Relaxed surfaces of Mo (Im-3m)

Miller indices refer to the conventional cell with roughly a = 3.1 Å. A slab's termination, or an adsorbate's site, needn't be the most stable one. Unless it was free, the lattice is the bulk crystal's, which may come from another functional.

A (431) slab (Mo50), relaxed in r2SCAN:
50
Lattice="2.7293 0 0 -0.9098 18.5559 0 0 0 30.0318" pbc="T T F"
Mo 1.783 18.464 7.497
Mo -0.041 16.033 8.039
Mo 1.78 6.718 8.107
Mo -0.057 4.251 8.618
Mo 0.91 13.57 8.624
Mo 0.908 1.78 9.112
Mo 1.789 11.076 9.229
Mo -0.022 8.581 9.716
Mo 0.925 17.838 9.77
Mo 0.936 6.068 10.362
Mo 1.817 15.33 10.39
Mo 1.846 3.57 10.973
Mo 0.001 12.834 11
Mo 0.022 1.073 11.608
Mo 0.929 10.348 11.594
Mo 1.833 7.857 12.203
Mo -0.001 17.125 12.263
Mo -0.004 5.346 12.856
Mo 0.901 14.615 12.876
Mo 0.901 2.842 13.475
Mo 1.811 12.116 13.475
Mo 1.806 0.349 14.1
Mo -0.004 9.626 14.089
Mo 0.896 7.138 14.698
Mo 1.82 16.412 14.722
Mo 1.819 4.642 15.31
Mo 0.014 13.915 15.334
Mo 0.013 2.149 15.931
Mo 0.913 11.427 15.943
Mo 1.828 8.938 16.557
Mo 0.009 18.212 16.557
Mo 0.009 6.439 17.156
Mo 0.914 15.708 17.176
Mo 0.911 3.929 17.768
Mo 1.806 13.197 17.829
Mo 1.798 1.425 18.424
Mo -0.019 10.706 18.437
Mo 0.908 8.22 19.031
Mo 1.793 17.484 19.058
Mo 1.822 5.724 19.641
Mo -0.026 14.986 19.669
Mo -0.015 3.216 20.262
Mo 0.932 12.472 20.316
Mo 1.85 9.978 20.803
Mo 0.912 0.718 20.92
Mo -0.001 7.484 21.407
Mo 0.967 16.803 21.414
Mo 1.859 14.336 21.924
Mo 0.95 5.021 21.992
Mo 1.856 2.59 22.534

A (210) slab (Mo44), relaxed in r2SCAN:
44
Lattice="3.1516 0 0 0 14.0942 0 0 0 30.0837" pbc="T T F"
Mo 0 13.928 7.517
Mo 1.576 12.015 8.069
Mo 1.576 4.817 8.18
Mo 0 2.887 8.718
Mo 0 9.898 8.802
Mo 1.576 0.707 9.381
Mo 1.576 7.791 9.42
Mo 0 5.653 10.064
Mo 0 12.672 10.16
Mo 1.576 3.505 10.824
Mo 1.576 10.557 10.819
Mo 0 1.398 11.506
Mo 0 8.436 11.507
Mo 1.576 6.34 12.204
Mo 1.576 13.384 12.252
Mo 0 4.23 12.92
Mo 0 11.267 12.949
Mo 1.576 2.115 13.636
Mo 1.576 9.162 13.629
Mo 0 0.001 14.341
Mo 0 7.055 14.326
Mo 1.576 4.934 15.023
Mo 1.576 11.979 15.061
Mo 0 2.817 15.743
Mo 0 9.858 15.758
Mo 1.576 0.704 16.447
Mo 1.576 7.751 16.455
Mo 0 5.647 17.135
Mo 0 12.683 17.163
Mo 1.576 3.529 17.832
Mo 1.576 10.573 17.88
Mo 0 1.421 18.577
Mo 0 8.477 18.576
Mo 1.576 6.356 19.264
Mo 1.576 13.409 19.259
Mo 0 4.241 19.924
Mo 0 11.26 20.02
Mo 1.576 2.112 20.703
Mo 1.576 9.122 20.664
Mo 0 7.016 21.282
Mo 0 14.026 21.366
Mo 1.576 12.096 21.904
Mo 1.576 4.898 22.014
Mo 0 2.985 22.567

A (210) slab (Mo22), relaxed in r2SCAN:
22
Lattice="3.1516 0 0 0 7.0471 0 0 0 29.379" pbc="T T F"
Mo 0 6.924 7.501
Mo 1.576 4.988 8.054
Mo 0 2.876 8.747
Mo 1.576 0.717 9.361
Mo 0 5.623 10.146
Mo 1.576 3.51 10.785
Mo 0 1.392 11.532
Mo 1.576 6.342 12.221
Mo 0 4.219 12.94
Mo 1.576 2.124 13.617
Mo 0 7.042 14.349
Mo 1.576 4.938 15.03
Mo 0 2.809 15.762
Mo 1.576 0.714 16.439
Mo 0 5.638 17.158
Mo 1.576 3.541 17.847
Mo 0 1.423 18.594
Mo 1.576 6.357 19.233
Mo 0 4.216 20.018
Mo 1.576 2.057 20.632
Mo 0 6.992 21.325
Mo 1.576 5.056 21.878

A (332) slab (Mo23), relaxed in r2SCAN:
23
Lattice="4.457 0 0 0 5.2263 0 0 0 29.3622" pbc="T T F"
Mo 0 0.076 7.557
Mo 2.228 1.416 8.11
Mo 0 2.901 8.686
Mo 2.228 4.25 9.233
Mo 0 0.493 9.973
Mo 2.228 1.882 10.63
Mo 0 3.339 11.312
Mo 2.228 4.751 11.991
Mo 0 0.961 12.697
Mo 2.228 2.38 13.353
Mo 0 3.815 14.018
Mo 2.228 0 14.681
Mo 0 1.412 15.344
Mo 2.228 2.846 16.009
Mo 0 4.265 16.665
Mo 2.228 0.475 17.371
Mo 0 1.887 18.051
Mo 2.228 3.344 18.732
Mo 0 4.733 19.389
Mo 2.228 0.976 20.129
Mo 0 2.326 20.676
Mo 2.228 3.811 21.252
Mo 0 5.151 21.805
